Relaxed structures from a DFT study of the bcc Mo(110) / Al-terminated Cmmm Al2Ti(001) junction

They can include metastable forms and reference structures, such as a clean host or a free molecule. Learned potentials proposed many of the starting structures, and made any amorphous part.

The stack (Al44Mo70Ti16), relaxed in r2SCAN under constraints:
130
Lattice="6.3241 0 0 1.5475 15.2439 0 0 0 33" pbc="T T F"
Mo 1.581 0 6.5
Mo 4.743 0 6.5
Mo 3.157 2.178 6.5
Mo 6.319 2.178 6.5
Mo 1.571 4.355 6.5
Mo 4.733 4.355 6.5
Mo 3.148 6.533 6.5
Mo 6.31 6.533 6.5
Mo 1.562 8.711 6.5
Mo 4.724 8.711 6.5
Mo 3.138 10.888 6.5
Mo 6.3 10.888 6.5
Mo 1.552 13.066 6.5
Mo 4.714 13.066 6.5
Mo 0 0 8.752
Mo 3.162 0 8.752
Mo 1.576 2.178 8.752
Mo 4.738 2.178 8.752
Mo 3.152 4.355 8.752
Mo 6.315 4.355 8.752
Mo 1.567 6.533 8.752
Mo 4.729 6.533 8.752
Mo 3.143 8.711 8.752
Mo 6.305 8.711 8.752
Mo 1.557 10.888 8.752
Mo 4.719 10.888 8.752
Mo 3.133 13.066 8.752
Mo 6.295 13.066 8.752
Mo 3.171 2.185 10.989
Mo 6.329 2.178 10.989
Mo 1.588 4.363 11.002
Mo 4.751 4.37 11.002
Mo 3.158 6.539 11.014
Mo 6.32 6.544 11.013
Mo 1.562 8.709 11.02
Mo 4.723 8.711 11.021
Mo 3.124 10.877 11.016
Mo 6.287 10.881 11.014
Mo 1.537 13.058 11
Mo 4.698 13.053 11.002
Mo 3.122 15.24 10.989
Mo 6.282 15.235 10.987
Mo 1.602 2.181 13.221
Mo 4.767 2.182 13.207
Mo 6.368 4.361 13.228
Mo 3.083 13.06 13.239
Mo 4.687 15.238 13.216
Mo 7.85 15.234 13.215
Mo 3.197 4.369 13.254
Mo 1.614 6.522 13.27
Mo 4.751 6.55 13.284
Mo 3.152 8.691 13.289
Mo 6.287 8.724 13.287
Mo 1.508 10.893 13.261
Mo 4.689 10.876 13.282
Mo 6.253 13.052 13.254
Mo 1.542 0.031 15.43
Mo 6.414 2.146 15.432
Mo 3.324 2.195 15.435
Mo 4.906 4.358 15.428
Mo 3.014 10.885 15.438
Mo 6.19 15.221 15.41
Mo 1.676 4.284 15.518
Mo 6.401 6.533 15.454
Mo 1.567 8.7 15.457
Mo 1.426 13.117 15.529
Mo 4.523 13.07 15.481
Mo 3.199 6.483 15.627
Mo 4.736 8.713 15.64
Mo 6.225 10.936 15.568
Al 2.177 1.669 17.645
Al 5.646 0.621 17.715
Al 3.611 4.24 17.685
Al 1.371 5.814 17.73
Al 6.597 9.201 17.726
Al 4.336 10.739 17.721
Al 5.821 13.257 17.68
Al 6.291 3.371 17.765
Al 5.068 6.692 17.752
Al 2.901 8.295 17.775
Al 1.732 11.651 17.78
Al 3.004 14.123 17.794
Al 1.96 3.678 19.747
Al 6.119 11.257 19.741
Al 4.882 15.076 19.724
Ti 4.408 2.388 19.761
Ti 3.238 6.185 19.826
Al 0.859 7.486 19.825
Ti 4.8 8.775 19.831
Ti 3.728 12.527 19.844
Ti 7.349 13.756 19.818
Ti 0.863 1.142 19.883
Ti 5.906 5.032 19.868
Ti 2.15 9.931 19.873
Al 5.249 0.505 21.779
Al 2.683 1.76 21.768
Al 6.394 3.008 21.794
Al 4.022 4.315 21.79
Al 1.466 5.559 21.784
Al 5.22 6.823 21.812
Al 2.859 8.119 21.813
Al 6.618 9.38 21.787
Al 4.074 10.61 21.811
Al 1.712 11.929 21.805
Al 5.474 13.183 21.771
Al 2.887 14.418 21.797
Ti 0.895 1.161 23.759
Ti 4.474 2.341 23.759
Al 2.087 3.656 23.759
Ti 6.025 4.972 23.759
Ti 3.279 6.151 23.759
Al 0.893 7.467 23.759
Ti 4.83 8.783 23.759
Ti 2.085 9.962 23.759
Al 6.023 11.278 23.759
Ti 3.636 12.594 23.759
Ti 7.215 13.773 23.759
Al 4.829 15.089 23.759
Al 5.261 0.505 25.741
Al 2.684 1.751 25.741
Al 6.431 2.997 25.741
Al 4.067 4.316 25.741
Al 1.49 5.562 25.741
Al 5.237 6.808 25.741
Al 2.873 8.127 25.741
Al 6.62 9.373 25.741
Al 4.043 10.619 25.741
Al 1.678 11.938 25.741
Al 5.426 13.184 25.741
Al 2.849 14.43 25.741

The stack (Al44Mo70Ti16), relaxed in r2SCAN under constraints:
130
Lattice="6.3241 0 0 1.5475 15.2439 0 0 0 33" pbc="T T F"
Mo 1.581 0 6.5
Mo 4.743 0 6.5
Mo 3.157 2.178 6.5
Mo 6.319 2.178 6.5
Mo 1.571 4.355 6.5
Mo 4.733 4.355 6.5
Mo 3.148 6.533 6.5
Mo 6.31 6.533 6.5
Mo 1.562 8.711 6.5
Mo 4.724 8.711 6.5
Mo 3.138 10.888 6.5
Mo 6.3 10.888 6.5
Mo 1.552 13.066 6.5
Mo 4.714 13.066 6.5
Mo 0 0 8.752
Mo 3.162 0 8.752
Mo 1.576 2.178 8.752
Mo 4.738 2.178 8.752
Mo 3.152 4.355 8.752
Mo 6.315 4.355 8.752
Mo 1.567 6.533 8.752
Mo 4.729 6.533 8.752
Mo 3.143 8.711 8.752
Mo 6.305 8.711 8.752
Mo 1.557 10.888 8.752
Mo 4.719 10.888 8.752
Mo 3.133 13.066 8.752
Mo 6.295 13.066 8.752
Mo 1.596 0.008 11.008
Mo 4.76 0.014 11.01
Mo 3.163 2.179 11.019
Mo 6.324 2.183 11.017
Mo 1.565 4.348 11.017
Mo 4.726 4.353 11.018
Mo 3.131 6.518 11.008
Mo 6.294 6.525 11.006
Mo 1.549 8.706 10.993
Mo 4.707 8.701 10.995
Mo 3.14 10.892 10.987
Mo 6.3 10.886 10.987
Mo 1.566 13.072 10.994
Mo 4.731 13.076 10.996
Mo 0.054 -0.001 13.246
Mo 1.511 6.532 13.242
Mo 3.103 8.704 13.22
Mo 6.268 8.699 13.231
Mo 1.56 10.889 13.208
Mo 4.722 10.889 13.218
Mo 3.172 13.078 13.235
Mo 6.338 13.072 13.225
Mo 3.202 0.01 13.274
Mo 1.608 2.163 13.28
Mo 4.744 2.196 13.288
Mo 3.143 4.336 13.287
Mo 6.278 4.368 13.278
Mo 4.687 6.522 13.271
Mo 4.896 0.002 15.436
Mo 2.988 6.529 15.434
Mo 3.173 10.92 15.407
Mo 6.282 10.854 15.409
Mo 6.358 2.184 15.453
Mo 1.52 4.349 15.452
Mo 6.212 6.598 15.542
Mo 1.446 8.749 15.466
Mo 4.525 8.709 15.469
Mo 1.671 13.023 15.478
Mo 4.915 13.063 15.476
Mo 3.222 15.18 15.547
Mo 3.175 2.152 15.637
Mo 4.707 4.385 15.636
Al 3.576 0.029 17.705
Al 1.322 1.577 17.726
Al 6.555 4.978 17.726
Al 4.303 6.53 17.701
Al 5.776 9.082 17.654
Al 3.651 12.727 17.662
Al 5.024 2.48 17.763
Al 2.853 4.078 17.761
Al 1.666 7.426 17.774
Al 2.63 10.034 17.792
Al 6.705 11.802 17.799
Al 7.753 14.372 17.778
Al 6.018 7.069 19.74
Al 4.696 10.906 19.719
Al 3.392 14.74 19.74
Ti 3.152 1.987 19.827
Al 0.771 3.28 19.82
Ti 4.715 4.576 19.826
Ti 3.598 8.343 19.803
Ti 2.22 12.227 19.843
Ti 5.803 13.468 19.814
Ti 5.808 0.833 19.87
Ti 2.057 5.728 19.869
Ti 7.172 9.587 19.853
Al 3.901 0.138 21.802
Al 1.354 1.373 21.784
Al 5.111 2.635 21.812
Al 2.751 3.93 21.812
Al 6.508 5.192 21.784
Al 3.958 6.429 21.799
Al 1.59 7.741 21.8
Al 5.325 8.995 21.768
Al 2.747 10.239 21.786
Al 6.655 11.572 21.788
Al 4.073 12.813 21.769
Al 1.492 14.068 21.801
Ti 5.898 0.788 23.758
Ti 3.153 1.967 23.758
Al 0.767 3.283 23.758
Ti 4.704 4.599 23.758
Ti 1.959 5.778 23.758
Al 5.897 7.094 23.758
Ti 3.51 8.41 23.758
Ti 7.089 9.589 23.758
Al 4.703 10.905 23.758
Ti 2.316 12.221 23.758
Ti 5.895 13.4 23.758
Al 3.508 14.716 23.758
Al 3.941 0.131 25.74
Al 1.364 1.377 25.74
Al 5.111 2.624 25.74
Al 2.746 3.942 25.74
Al 6.494 5.188 25.74
Al 3.917 6.435 25.74
Al 1.552 7.753 25.74
Al 5.3 8.999 25.74
Al 2.723 10.246 25.74
Al 6.682 11.564 25.74
Al 4.105 12.81 25.74
Al 1.529 14.057 25.74

The stack (Al44Mo70Ti16), relaxed in r2SCAN under constraints:
130
Lattice="6.3241 0 0 1.5475 15.2439 0 0 0 33" pbc="T T F"
Mo 1.581 0 6.5
Mo 4.743 0 6.5
Mo 3.157 2.178 6.5
Mo 6.319 2.178 6.5
Mo 1.571 4.355 6.5
Mo 4.733 4.355 6.5
Mo 3.148 6.533 6.5
Mo 6.31 6.533 6.5
Mo 1.562 8.711 6.5
Mo 4.724 8.711 6.5
Mo 3.138 10.888 6.5
Mo 6.3 10.888 6.5
Mo 1.552 13.066 6.5
Mo 4.714 13.066 6.5
Mo 0 0 8.752
Mo 3.162 0 8.752
Mo 1.576 2.178 8.752
Mo 4.738 2.178 8.752
Mo 3.152 4.355 8.752
Mo 6.315 4.355 8.752
Mo 1.567 6.533 8.752
Mo 4.729 6.533 8.752
Mo 3.143 8.711 8.752
Mo 6.305 8.711 8.752
Mo 1.557 10.888 8.752
Mo 4.719 10.888 8.752
Mo 3.133 13.066 8.752
Mo 6.295 13.066 8.752
Mo 1.594 0.007 11.014
Mo 4.757 0.011 11.016
Mo 3.159 2.177 11.021
Mo 6.319 2.179 11.02
Mo 1.561 4.344 11.014
Mo 4.723 4.349 11.015
Mo 3.13 6.518 11.002
Mo 6.294 6.525 11.002
Mo 1.552 8.71 10.989
Mo 4.71 8.703 10.989
Mo 3.147 10.897 10.987
Mo 6.307 10.892 10.99
Mo 1.567 13.074 11
Mo 4.731 13.079 11.003
Mo 1.512 6.526 13.228
Mo 3.114 8.705 13.207
Mo 6.279 8.705 13.222
Mo 1.579 10.896 13.216
Mo 4.741 10.892 13.218
Mo 6.345 13.071 13.241
Mo 3.192 0.011 13.283
Mo 1.594 2.163 13.287
Mo 4.728 2.196 13.29
Mo 3.13 4.337 13.284
Mo 6.267 4.365 13.271
Mo 4.684 6.518 13.254
Mo 3.175 13.079 13.255
Mo 1.596 15.238 13.262
Mo 4.866 0.002 15.44
Mo 2.977 6.529 15.428
Mo 1.468 8.741 15.432
Mo 4.558 8.691 15.436
Mo 3.239 10.909 15.412
Mo 6.34 10.856 15.431
Mo 6.314 2.187 15.458
Mo 1.48 4.354 15.455
Mo 6.206 6.603 15.52
Mo 1.677 13.013 15.531
Mo 4.905 13.061 15.485
Mo 3.144 2.173 15.64
Mo 4.681 4.404 15.628
Mo 3.202 15.194 15.568
Al 5.712 9.212 17.641
Al 3.54 0.143 17.721
Al 1.281 1.683 17.727
Al 6.507 5.066 17.73
Al 4.271 6.644 17.685
Al 2.223 10.266 17.714
Al 3.603 12.87 17.681
Al 4.977 2.586 17.774
Al 2.812 4.192 17.754
Al 1.589 7.505 17.762
Al 6.417 12.006 17.796
Al 7.693 14.477 17.781
Al 5.917 7.207 19.748
Al 4.542 11.05 19.725
Al 3.305 14.871 19.742
Ti 3.078 2.109 19.831
Al 0.694 3.397 19.826
Ti 4.64 4.699 19.827
Ti 3.467 8.495 19.76
Ti 2.074 12.372 19.819
Ti 5.695 13.6 19.845
Ti 5.727 0.953 19.875
Ti 1.971 5.851 19.869
Ti 7.013 9.743 19.885
Al 3.803 0.274 21.811
Al 1.259 1.504 21.787
Al 5.018 2.765 21.813
Al 2.657 4.061 21.812
Al 6.41 5.325 21.783
Al 3.854 6.569 21.789
Al 1.483 7.876 21.793
Al 5.193 9.124 21.767
Al 2.627 10.379 21.778
Al 6.537 11.711 21.797
Al 3.95 12.945 21.77
Al 7.712 14.2 21.805
Ti 5.791 0.922 23.758
Ti 3.046 2.102 23.758
Al 0.659 3.418 23.758
Ti 4.597 4.733 23.758
Ti 1.852 5.913 23.758
Al 5.789 7.229 23.758
Ti 3.403 8.544 23.758
Ti 6.982 9.724 23.758
Al 4.595 11.039 23.758
Ti 2.209 12.355 23.758
Ti 5.788 13.535 23.758
Al 3.401 14.85 23.758
Al 3.833 0.266 25.74
Al 1.256 1.512 25.74
Al 5.004 2.758 25.74
Al 2.639 4.077 25.74
Al 6.386 5.323 25.74
Al 3.81 6.569 25.74
Al 1.445 7.888 25.74
Al 5.192 9.134 25.74
Al 2.615 10.38 25.74
Al 6.575 11.699 25.74
Al 3.998 12.945 25.74
Al 7.745 14.191 25.74

The stack (Al46Mo70Ti17), relaxed in r2SCAN under constraints:
133
Lattice="6.3241 0 0 1.5475 15.2439 0 0 0 33" pbc="T T F"
Mo 1.581 0 6.5
Mo 4.743 0 6.5
Mo 3.157 2.178 6.5
Mo 6.319 2.178 6.5
Mo 1.571 4.355 6.5
Mo 4.733 4.355 6.5
Mo 3.148 6.533 6.5
Mo 6.31 6.533 6.5
Mo 1.562 8.711 6.5
Mo 4.724 8.711 6.5
Mo 3.138 10.888 6.5
Mo 6.3 10.888 6.5
Mo 1.552 13.066 6.5
Mo 4.714 13.066 6.5
Mo 0 0 8.752
Mo 3.162 0 8.752
Mo 1.576 2.178 8.752
Mo 4.738 2.178 8.752
Mo 3.152 4.355 8.752
Mo 6.315 4.355 8.752
Mo 1.567 6.533 8.752
Mo 4.729 6.533 8.752
Mo 3.143 8.711 8.752
Mo 6.305 8.711 8.752
Mo 1.557 10.888 8.752
Mo 4.719 10.888 8.752
Mo 3.133 13.066 8.752
Mo 6.295 13.066 8.752
Mo 3.152 2.163 10.995
Mo 6.316 2.161 10.994
Mo 1.572 4.357 10.989
Mo 4.731 4.355 10.984
Mo 3.152 6.549 10.999
Mo 6.308 6.552 10.997
Mo 1.565 8.729 11.009
Mo 4.727 8.73 11.008
Mo 3.142 10.896 11.021
Mo 6.303 10.896 11.024
Mo 1.552 13.06 11.025
Mo 4.713 13.062 11.019
Mo 3.124 15.221 11.013
Mo 6.288 15.222 11.009
Mo 1.569 2.153 13.205
Mo 4.719 2.156 13.209
Mo 3.155 4.362 13.2
Mo 6.297 4.364 13.186
Mo 1.58 6.558 13.217
Mo 4.736 6.55 13.236
Mo 3.167 8.72 13.268
Mo 6.32 8.727 13.269
Mo 1.56 10.902 13.287
Mo 4.733 10.904 13.282
Mo 3.123 13.06 13.299
Mo 6.299 13.05 13.302
Mo 4.692 15.228 13.267
Mo 7.864 15.218 13.273
Mo 1.591 4.386 15.304
Mo 6.328 2.185 15.382
Mo 4.696 4.346 15.4
Mo 4.721 0.002 15.491
Mo 3.093 2.174 15.482
Mo 3.168 6.531 15.528
Mo 6.303 6.53 15.475
Mo 1.603 8.699 15.48
Mo 4.75 8.711 15.508
Mo 3.157 10.881 15.501
Mo 4.703 13.081 15.534
Mo 6.314 10.872 15.632
Mo 1.539 13.061 15.633
Mo 3.088 15.235 15.568
Al 6.425 4.279 17.335
Al 4.799 2.177 17.432
Al 2.935 4.3 17.566
Al 3.237 0.177 17.719
Al 1.313 1.988 17.72
Ti 1.448 6.478 17.679
Al 3.197 8.419 17.692
Al 6.531 8.815 17.712
Al 4.898 6.379 17.774
Al 4.561 10.588 17.8
Al 1.814 11.024 17.806
Al 6.054 12.766 17.823
Al 3.27 13.253 17.826
Al 7.603 15.036 17.85
Al 4.815 3.846 19.304
Ti 0.743 4.575 19.914
Al 6.417 10.688 19.929
Ti 1.459 0.328 20.017
Ti 5.068 1.345 20.023
Al 2.677 2.767 20.016
Ti 3.392 5.824 20.017
Ti 5.122 8.274 19.994
Ti 1.427 13.089 20.029
Ti 2.492 9.452 20.089
Ti 4.056 11.944 20.131
Al 5.348 14.276 20.093
Al 1.183 7.131 20.216
Al 0.633 2.359 21.933
Al 3.202 1.046 22.019
Al 4.591 3.684 21.966
Al 5.653 6.198 21.969
Al 7.012 8.865 22.044
Al 5.927 12.509 22.042
Al 2.002 4.962 22.103
Al 3.307 7.576 22.067
Al 4.493 10.016 22.061
Al 2.126 11.324 22.069
Al 3.352 13.776 22.069
Al 7.329 15.054 22.062
Ti 1.375 0.54 24.009
Ti 4.954 1.72 24.009
Al 2.567 3.035 24.009
Ti 6.505 4.351 24.009
Ti 3.76 5.531 24.009
Al 1.373 6.846 24.009
Ti 5.311 8.162 24.009
Ti 2.566 9.342 24.009
Al 6.503 10.657 24.009
Ti 4.117 11.973 24.009
Ti 1.372 13.152 24.009
Al 5.309 14.468 24.009
Al 3.164 1.13 25.991
Al 0.588 2.376 25.991
Al 4.547 3.695 25.991
Al 1.97 4.941 25.991
Al 5.718 6.187 25.991
Al 3.353 7.506 25.991
Al 7.1 8.752 25.991
Al 4.523 9.998 25.991
Al 2.159 11.317 25.991
Al 5.906 12.563 25.991
Al 3.329 13.809 25.991
Al 7.289 15.128 25.991

The stack (Al44Mo69Ti16), relaxed in r2SCAN under constraints:
129
Lattice="6.3241 0 0 1.5475 15.2439 0 0 0 33" pbc="T T F"
Mo 1.581 0 6.5
Mo 4.743 0 6.5
Mo 3.157 2.178 6.5
Mo 6.319 2.178 6.5
Mo 1.571 4.355 6.5
Mo 4.733 4.355 6.5
Mo 3.148 6.533 6.5
Mo 6.31 6.533 6.5
Mo 1.562 8.711 6.5
Mo 4.724 8.711 6.5
Mo 3.138 10.888 6.5
Mo 6.3 10.888 6.5
Mo 1.552 13.066 6.5
Mo 4.714 13.066 6.5
Mo 0 0 8.752
Mo 3.162 0 8.752
Mo 1.576 2.178 8.752
Mo 4.738 2.178 8.752
Mo 3.152 4.355 8.752
Mo 6.315 4.355 8.752
Mo 1.567 6.533 8.752
Mo 4.729 6.533 8.752
Mo 3.143 8.711 8.752
Mo 6.305 8.711 8.752
Mo 1.557 10.888 8.752
Mo 4.719 10.888 8.752
Mo 3.133 13.066 8.752
Mo 6.295 13.066 8.752
Mo 1.582 0.001 10.997
Mo 4.749 0.005 10.976
Mo 3.181 2.185 10.983
Mo 6.344 2.185 10.995
Mo 1.597 4.363 11.012
Mo 4.76 4.355 11.022
Mo 3.157 6.53 11.028
Mo 6.322 6.533 11.021
Mo 1.552 8.707 11.027
Mo 4.715 8.7 11.017
Mo 3.113 10.88 11
Mo 6.273 10.877 11.011
Mo 1.53 13.056 10.975
Mo 4.695 13.06 10.981
Mo 3.185 0.016 13.202
Mo 1.645 2.164 13.212
Mo 4.65 10.887 13.232
Mo 3.079 13.071 13.198
Mo 6.249 13.091 13.211
Mo 7.857 15.226 13.231
Mo 4.794 2.141 13.271
Mo 3.229 4.31 13.259
Mo 6.368 4.357 13.263
Mo 1.575 6.534 13.3
Mo 4.759 6.516 13.29
Mo 3.101 8.729 13.28
Mo 6.284 8.695 13.289
Mo 1.496 10.91 13.265
Mo 0.273 2.125 15.382
Mo 1.747 4.249 15.403
Mo 4.644 8.695 15.438
Mo 6.088 10.917 15.442
Mo 4.549 13.157 15.362
Mo 3.14 15.225 15.373
Mo 4.889 4.292 15.547
Mo 3.185 6.486 15.451
Mo 2.988 11.058 15.472
Mo 7.52 13.147 15.478
Mo 3.471 2.015 15.577
Mo 6.377 6.538 15.611
Mo 1.546 8.808 15.588
Al 5.863 14.88 17.308
Al 2.554 13.657 17.58
Al 1.903 1.187 17.707
Al 5.479 2.316 17.668
Al 3.129 3.718 17.695
Al 0.592 4.759 17.716
Al 4.582 6.175 17.675
Al 6.065 8.665 17.695
Al 3.485 9.662 17.671
Al 1.166 11.105 17.654
Al 4.925 12.17 17.741
Al 1.975 7.184 17.762
Al 0.035 0.342 19.595
Ti 6.821 13.079 19.633
Ti 3.885 1.623 19.668
Ti 1.183 2.892 19.736
Al 5.093 4.158 19.678
Al 4.016 7.946 19.737
Al 2.907 11.735 19.651
Ti 4.073 14.257 19.693
Ti 2.743 5.5 19.794
Ti 6.391 6.647 19.769
Ti 1.629 9.231 19.757
Ti 5.295 10.412 19.767
Al 2.229 13.673 21.647
Al 2.021 0.991 21.675
Al 5.749 2.225 21.662
Al 3.186 3.478 21.698
Al 0.821 4.802 21.716
Al 4.591 6.043 21.704
Al 2.025 7.303 21.725
Al 5.987 8.611 21.722
Al 3.423 9.871 21.689
Al 7.19 11.12 21.689
Al 4.824 12.428 21.678
Al 5.972 14.914 21.664
Al 0.066 0.334 23.658
Ti 4.003 1.65 23.658
Ti 1.258 2.829 23.658
Al 5.196 4.145 23.658
Ti 2.809 5.461 23.658
Ti 6.388 6.64 23.658
Al 4.002 7.956 23.658
Ti 1.615 9.272 23.658
Ti 5.194 10.451 23.658
Al 2.808 11.767 23.658
Ti 6.745 13.083 23.658
Ti 4 14.262 23.658
Al 2.046 0.993 25.64
Al 5.793 2.24 25.64
Al 3.216 3.486 25.64
Al 0.851 4.804 25.64
Al 4.599 6.051 25.64
Al 2.022 7.297 25.64
Al 5.981 8.615 25.64
Al 3.405 9.862 25.64
Al 7.152 11.108 25.64
Al 4.787 12.426 25.64
Al 2.21 13.672 25.64
Al 5.958 14.919 25.64

The stack (Al44Mo68Ti16), relaxed in r2SCAN under constraints:
128
Lattice="6.3241 0 0 1.5475 15.2439 0 0 0 33" pbc="T T F"
Mo 1.581 0 6.5
Mo 4.743 0 6.5
Mo 3.157 2.178 6.5
Mo 6.319 2.178 6.5
Mo 1.571 4.355 6.5
Mo 4.733 4.355 6.5
Mo 3.148 6.533 6.5
Mo 6.31 6.533 6.5
Mo 1.562 8.711 6.5
Mo 4.724 8.711 6.5
Mo 3.138 10.888 6.5
Mo 6.3 10.888 6.5
Mo 1.552 13.066 6.5
Mo 4.714 13.066 6.5
Mo 0 0 8.752
Mo 3.162 0 8.752
Mo 1.576 2.178 8.752
Mo 4.738 2.178 8.752
Mo 3.152 4.355 8.752
Mo 6.315 4.355 8.752
Mo 1.567 6.533 8.752
Mo 4.729 6.533 8.752
Mo 3.143 8.711 8.752
Mo 6.305 8.711 8.752
Mo 1.557 10.888 8.752
Mo 4.719 10.888 8.752
Mo 3.133 13.066 8.752
Mo 6.295 13.066 8.752
Mo 1.604 0.005 10.955
Mo 3.203 2.172 10.999
Mo 6.356 2.185 10.992
Mo 1.608 4.357 11.019
Mo 4.772 4.355 11.018
Mo 3.148 6.532 11.03
Mo 6.309 6.533 11.034
Mo 1.533 8.705 11.018
Mo 4.691 8.709 11.019
Mo 3.102 10.88 10.992
Mo 6.256 10.889 11.001
Mo 1.532 13.062 10.956
Mo 4.692 13.069 10.977
Mo 6.312 15.238 10.979
Mo 0.103 0.001 13.182
Mo 3.217 -0.001 13.241
Mo 4.848 2.108 13.24
Mo 1.437 10.901 13.239
Mo 4.609 10.946 13.242
Mo 3.039 13.073 13.192
Mo 6.223 13.056 13.246
Mo 1.696 2.162 13.253
Mo 3.216 4.324 13.275
Mo 6.38 4.295 13.271
Mo 1.57 6.534 13.302
Mo 4.738 6.533 13.289
Mo 6.229 8.74 13.29
Mo 3.08 8.759 13.267
Mo 4.882 4.096 15.378
Mo 3.177 6.65 15.43
Mo 4.636 8.986 15.449
Mo 2.781 11.024 15.413
Mo 6.971 14.771 15.397
Mo 3.345 1.27 15.504
Mo 0.388 2.04 15.506
Mo 1.86 4.34 15.517
Mo 6.231 6.419 15.467
Mo 1.341 8.738 15.503
Mo 6.158 11.851 15.518
Mo 3.97 13.554 15.466
Al 1.736 12.881 17.226
Al 1.4 0.188 17.321
Al 5.146 1.499 17.5
Al 3.998 5.263 17.544
Al 2.962 9.001 17.529
Al 6.726 10.244 17.546
Al 4.307 11.561 17.529
Al 5.477 14.147 17.515
Al 2.584 2.737 17.577
Al 6.491 4.034 17.574
Al 1.542 6.511 17.586
Al 5.463 7.768 17.662
Al 7.391 14.76 19.427
Ti 3.398 0.858 19.516
Ti 0.677 2.009 19.547
Al 4.608 3.348 19.531
Al 3.467 7.132 19.545
Al 2.32 10.984 19.46
Ti 6.224 12.242 19.483
Ti 3.489 13.5 19.478
Ti 2.198 4.629 19.599
Ti 5.859 5.844 19.612
Ti 1.107 8.487 19.599
Ti 4.706 9.626 19.575
Al 1.489 0.176 21.509
Al 5.231 1.414 21.502
Al 2.654 2.666 21.529
Al 6.61 3.985 21.543
Al 4.042 5.236 21.528
Al 1.484 6.493 21.547
Al 5.447 7.813 21.546
Al 2.877 9.074 21.525
Al 6.625 10.318 21.524
Al 4.253 11.634 21.508
Al 1.677 12.876 21.477
Al 5.418 14.108 21.495
Ti 3.459 0.843 23.493
Ti 0.714 2.023 23.493
Al 4.651 3.338 23.493
Ti 2.265 4.654 23.493
Ti 5.844 5.834 23.493
Al 3.457 7.149 23.493
Ti 1.071 8.465 23.493
Ti 4.65 9.645 23.493
Al 2.263 10.96 23.493
Ti 6.201 12.276 23.493
Ti 3.456 13.456 23.493
Al 7.393 14.771 23.493
Al 1.501 0.187 25.475
Al 5.248 1.433 25.475
Al 2.672 2.679 25.475
Al 6.631 3.998 25.475
Al 4.054 5.244 25.475
Al 1.478 6.49 25.475
Al 5.437 7.809 25.475
Al 2.86 9.055 25.475
Al 6.608 10.301 25.475
Al 4.243 11.62 25.475
Al 1.666 12.866 25.475
Al 5.413 14.112 25.475

One of the parted halves (Mo70), relaxed in r2SCAN with the first 28 atoms held:
70
Lattice="6.3241 0 0 1.5475 15.2439 0 0 0 33" pbc="T T F"
Mo 1.581 0 6.5
Mo 4.743 0 6.5
Mo 3.157 2.178 6.5
Mo 6.319 2.178 6.5
Mo 1.571 4.355 6.5
Mo 4.733 4.355 6.5
Mo 3.148 6.533 6.5
Mo 6.31 6.533 6.5
Mo 1.562 8.711 6.5
Mo 4.724 8.711 6.5
Mo 3.138 10.888 6.5
Mo 6.3 10.888 6.5
Mo 1.552 13.066 6.5
Mo 4.714 13.066 6.5
Mo 0 0 8.752
Mo 3.162 0 8.752
Mo 1.576 2.178 8.752
Mo 4.738 2.178 8.752
Mo 3.152 4.355 8.752
Mo 6.315 4.355 8.752
Mo 1.567 6.533 8.752
Mo 4.729 6.533 8.752
Mo 3.143 8.711 8.752
Mo 6.305 8.711 8.752
Mo 1.557 10.888 8.752
Mo 4.719 10.888 8.752
Mo 3.133 13.066 8.752
Mo 6.295 13.066 8.752
Mo 1.581 0 11.002
Mo 4.743 0 11.002
Mo 3.157 2.178 11.002
Mo 6.319 2.178 11.002
Mo 1.571 4.355 11.002
Mo 4.733 4.355 11.002
Mo 3.148 6.533 11.002
Mo 6.31 6.533 11.002
Mo 1.562 8.711 11.002
Mo 4.724 8.711 11.002
Mo 3.138 10.888 11.002
Mo 6.3 10.888 11.002
Mo 1.552 13.066 11.002
Mo 4.714 13.066 11.002
Mo 0 0 13.259
Mo 3.162 0 13.259
Mo 1.576 2.177 13.259
Mo 4.738 2.177 13.259
Mo 3.152 4.355 13.259
Mo 6.314 4.355 13.259
Mo 1.567 6.533 13.259
Mo 4.728 6.533 13.259
Mo 3.143 8.711 13.259
Mo 6.305 8.71 13.259
Mo 1.557 10.888 13.259
Mo 4.719 10.888 13.259
Mo 3.133 13.066 13.259
Mo 6.295 13.066 13.259
Mo 1.58 0 15.416
Mo 4.742 0 15.416
Mo 3.157 2.177 15.416
Mo 6.319 2.177 15.416
Mo 1.571 4.355 15.414
Mo 4.733 4.355 15.415
Mo 3.148 6.533 15.417
Mo 6.309 6.533 15.416
Mo 1.562 8.71 15.414
Mo 4.724 8.71 15.415
Mo 3.138 10.888 15.416
Mo 6.299 10.889 15.416
Mo 1.552 13.065 15.415
Mo 4.713 13.066 15.415

One of the parted halves (Al44Ti16), relaxed in r2SCAN with the first 24 atoms held:
60
Lattice="6.3241 0 0 1.5475 15.2439 0 0 0 33" pbc="T T F"
Ti 0.895 1.161 23.759
Ti 4.474 2.341 23.759
Al 2.087 3.656 23.759
Ti 6.025 4.972 23.759
Ti 3.279 6.151 23.759
Al 0.893 7.467 23.759
Ti 4.83 8.783 23.759
Ti 2.085 9.962 23.759
Al 6.023 11.278 23.759
Ti 3.636 12.594 23.759
Ti 7.215 13.773 23.759
Al 4.829 15.089 23.759
Al 5.261 0.505 25.741
Al 2.684 1.751 25.741
Al 6.431 2.997 25.741
Al 4.067 4.316 25.741
Al 1.49 5.562 25.741
Al 5.237 6.808 25.741
Al 2.873 8.127 25.741
Al 6.62 9.373 25.741
Al 4.043 10.619 25.741
Al 1.678 11.938 25.741
Al 5.426 13.184 25.741
Al 2.849 14.43 25.741
Al 2.684 1.75 17.772
Al 1.49 5.564 17.771
Al 6.62 9.372 17.771
Al 5.426 13.185 17.772
Al 5.162 0.463 17.94
Al 6.534 3.038 17.938
Al 3.966 4.276 17.937
Al 5.337 6.849 17.94
Al 2.774 8.086 17.938
Al 4.145 10.659 17.938
Al 1.577 11.897 17.937
Al 2.949 14.472 17.941
Ti 0.891 1.163 19.815
Ti 4.478 2.34 19.813
Al 2.088 3.656 19.82
Ti 6.021 4.973 19.814
Ti 3.283 6.15 19.814
Al 0.893 7.468 19.821
Ti 4.826 8.785 19.815
Ti 2.089 9.962 19.813
Al 6.023 11.278 19.821
Ti 3.632 12.595 19.814
Ti 7.219 13.772 19.815
Al 4.829 15.09 19.822
Al 5.266 0.506 21.79
Al 2.685 1.751 21.786
Al 6.426 2.996 21.79
Al 4.073 4.317 21.79
Al 1.49 5.562 21.786
Al 5.232 6.806 21.79
Al 2.878 8.128 21.79
Al 6.62 9.373 21.786
Al 4.037 10.618 21.79
Al 1.684 11.938 21.79
Al 5.425 13.184 21.786
Al 2.843 14.428 21.79
